Relaxed structures: Pm-3m SrMg(110) on I4/mmm Ca4P2O(001)

5 cells of SrMg(110) on 6 of Ca4P2O(001), with [1-1-2] along [2-10]; the film is strained by +1.8% and −4.0% in the plane and +1.2% along its normal. The learned potential PET-MAD placed the film on the substrate, for up to three pairs of terminations. DFT then relaxed up to 6 Å on each side of the interface, with the rest of the substrate held and the rest of the film rigid, and the same atoms of each slab alone.

The interface (72 Ca, 20 Mg, 18 O, 36 P and 20 Sr atoms), relaxed in r2SCAN+rVV10:
166
Lattice="4.4829 8.9659 0 -8.9659 8.9659 0 0 0 46.08" pbc="T T F"
Ca 0.002 0.005 7.099
Ca -4.48 4.488 7.099
Ca 0.003 4.488 7.099
Ca -4.481 8.971 7.099
Ca 0.003 8.971 7.099
Ca -4.48 13.454 7.099
P -2.247 6.722 7.548
P 2.236 6.722 7.548
P -6.73 11.205 7.548
P -2.247 11.205 7.548
P 2.236 11.205 7.548
P -2.247 15.688 7.548
Ca -0.003 2.241 9.612
Ca -2.244 4.482 9.609
O -0.001 4.481 9.568
Ca 2.239 4.482 9.609
Ca -4.486 6.724 9.612
Ca -0.003 6.724 9.612
Ca -6.727 8.965 9.609
O -4.484 8.964 9.568
Ca -2.244 8.965 9.609
O -0.001 8.964 9.568
Ca 2.239 8.965 9.609
O 4.482 8.964 9.568
Ca -4.486 11.207 9.612
Ca -0.003 11.207 9.612
O -4.484 13.447 9.568
Ca -2.244 13.448 9.609
O -0.001 13.447 9.568
Ca -4.486 15.69 9.612
P -2.241 2.241 11.669
P -6.724 6.724 11.669
P -2.241 6.724 11.669
P 2.242 6.724 11.669
P -6.724 11.207 11.669
P -2.241 11.207 11.669
Ca 0 0 12.228
Ca -4.483 4.483 12.228
Ca 0 4.483 12.228
Ca -4.483 8.966 12.228
Ca 0 8.966 12.228
Ca -4.483 13.449 12.228
Ca -2.241 2.241 14.531
Ca -6.724 6.724 14.531
Ca -2.241 6.724 14.531
Ca 2.242 6.724 14.531
Ca -6.724 11.207 14.531
Ca -2.241 11.207 14.531
P 0 0 15.091
P -4.483 4.483 15.091
P 0 4.483 15.091
P -4.483 8.966 15.091
P 0 8.966 15.091
P -4.483 13.449 15.091
O -2.241 2.241 17.132
Ca 0 2.241 17.132
Ca -2.241 4.483 17.132
Ca 2.241 4.483 17.132
O -6.724 6.724 17.132
Ca -4.483 6.724 17.132
O -2.241 6.724 17.132
Ca 0 6.724 17.132
O 2.242 6.724 17.132
Ca -6.724 8.966 17.132
Ca -2.242 8.966 17.132
Ca 2.241 8.966 17.132
O -6.724 11.207 17.132
Ca -4.483 11.207 17.132
O -2.241 11.207 17.132
Ca 0 11.207 17.132
Ca -2.242 13.449 17.132
Ca -4.483 15.69 17.132
P 0 0 19.173
P -4.483 4.483 19.173
P 0 4.483 19.173
P -4.483 8.966 19.173
P 0 8.966 19.173
P -4.483 13.449 19.173
Ca -2.241 2.241 19.732
Ca -6.724 6.724 19.732
Ca -2.241 6.724 19.732
Ca 2.242 6.724 19.732
Ca -6.724 11.207 19.732
Ca -2.241 11.207 19.732
Ca 0 0 22.036
Ca -4.483 4.483 22.036
Ca 0 4.483 22.036
Ca -4.483 8.966 22.036
Ca 0 8.966 22.036
Ca -4.483 13.449 22.036
P -2.241 2.241 22.595
P -6.724 6.724 22.595
P -2.241 6.724 22.595
P 2.242 6.724 22.595
P -6.724 11.207 22.595
P -2.241 11.207 22.595
Ca -0.011 2.253 24.588
Ca -4.487 6.725 24.558
Ca 0.01 6.712 24.587
Ca -6.742 8.961 24.605
O -4.483 8.966 24.586
Ca -2.224 8.97 24.607
Ca 2.241 8.966 24.648
Ca -4.479 11.206 24.557
Ca -2.241 13.449 24.601
O -0.008 0.016 24.655
Ca -2.258 4.47 24.651
O 0 4.483 24.655
O 0.008 8.949 24.656
O -4.466 13.443 24.657
Ca -6.708 13.46 24.65
O -0.017 13.454 24.658
Ca -4.484 15.696 24.749
Ca 0.001 11.201 24.75
P -2.285 6.736 26.628
P -6.681 11.195 26.628
P -2.241 2.287 26.723
P 2.242 6.677 26.723
P -6.699 6.783 26.718
P -2.268 11.148 26.718
Ca -4.485 8.965 27.002
Ca -0.017 0.24 27.226
Ca 0.001 4.483 27.153
Ca -4.593 4.696 27.201
Ca 0.02 8.722 27.226
Ca -4.374 13.235 27.201
Mg -2.493 6.6 29.338
Mg -6.47 11.322 29.337
Sr 3.164 6.458 29.825
Sr -6.285 7.729 29.848
Sr -2.681 10.193 29.846
Sr 1.314 11.465 29.825
Mg -2.245 13.445 30.163
Mg -0.147 0.8 30.509
Mg 0.143 8.154 30.508
Sr -0.001 4.475 30.801
Mg -0.864 10.738 32.842
Mg -3.623 16.142 32.84
Sr -4.848 5.298 32.901
Sr -4.121 12.617 32.9
Mg -4.482 8.958 32.974
Mg -1.867 3.342 33.24
Mg 1.864 5.607 33.24
Sr -1.428 7.118 33.202
Sr 2.241 8.958 33.15
Sr -7.539 10.795 33.202
Mg -0.447 0.887 36.131
Sr -0.002 4.472 36.07
Mg -3.137 6.267 36.131
Sr -6.279 8.058 36.07
Mg 0.45 8.06 36.131
Sr -2.692 9.851 36.07
Mg -5.826 11.646 36.131
Sr 0.894 11.645 36.07
Mg -2.24 13.439 36.131
Sr -5.382 15.231 36.07
Mg -1.789 3.569 38.946
Mg 1.797 5.363 38.946
Mg -4.479 8.949 38.946
Mg -0.893 10.742 38.946
Mg -3.582 16.122 38.946
Sr -4.929 5.361 39.068
Sr -1.343 7.154 39.068
Sr 2.243 8.947 39.068
Sr -7.619 10.741 39.068
Sr -4.033 12.534 39.068

The strained slab of Pm-3m SrMg(110) alone (20 Mg and 20 Sr atoms), relaxed in r2SCAN+rVV10:
40
Lattice="4.4829 8.9659 0 -8.9659 8.9659 0 0 0 22.4" pbc="T T F"
Sr -0.003 4.466 6.718
Sr -6.28 8.052 6.717
Sr -2.69 9.842 6.718
Sr 0.893 11.634 6.715
Sr -5.379 15.22 6.719
Mg -0.454 0.875 6.869
Mg -3.144 6.255 6.87
Mg 0.453 8.052 6.869
Mg -5.827 11.638 6.872
Mg -2.239 13.43 6.872
Mg -1.799 3.575 9.643
Mg 1.79 5.368 9.645
Mg -4.49 8.956 9.645
Mg -0.9 10.751 9.644
Mg -3.592 16.126 9.643
Sr -1.351 7.162 9.748
Sr -7.628 10.749 9.749
Sr -4.938 5.37 9.753
Sr 2.235 8.954 9.755
Sr -4.039 12.541 9.752
Mg -0.45 0.881 12.748
Sr -0.005 4.466 12.687
Mg -3.14 6.26 12.748
Sr -6.281 8.052 12.687
Mg 0.447 8.053 12.748
Sr -2.695 9.845 12.687
Mg -5.829 11.64 12.748
Sr 0.891 11.638 12.687
Mg -2.243 13.433 12.748
Sr -5.385 15.225 12.687
Mg -1.792 3.563 15.563
Mg 1.794 5.356 15.563
Mg -4.482 8.942 15.563
Mg -0.896 10.736 15.563
Mg -3.585 16.115 15.563
Sr -4.932 5.355 15.685
Sr -1.346 7.148 15.685
Sr 2.24 8.941 15.685
Sr -7.622 10.734 15.685
Sr -4.036 12.527 15.685
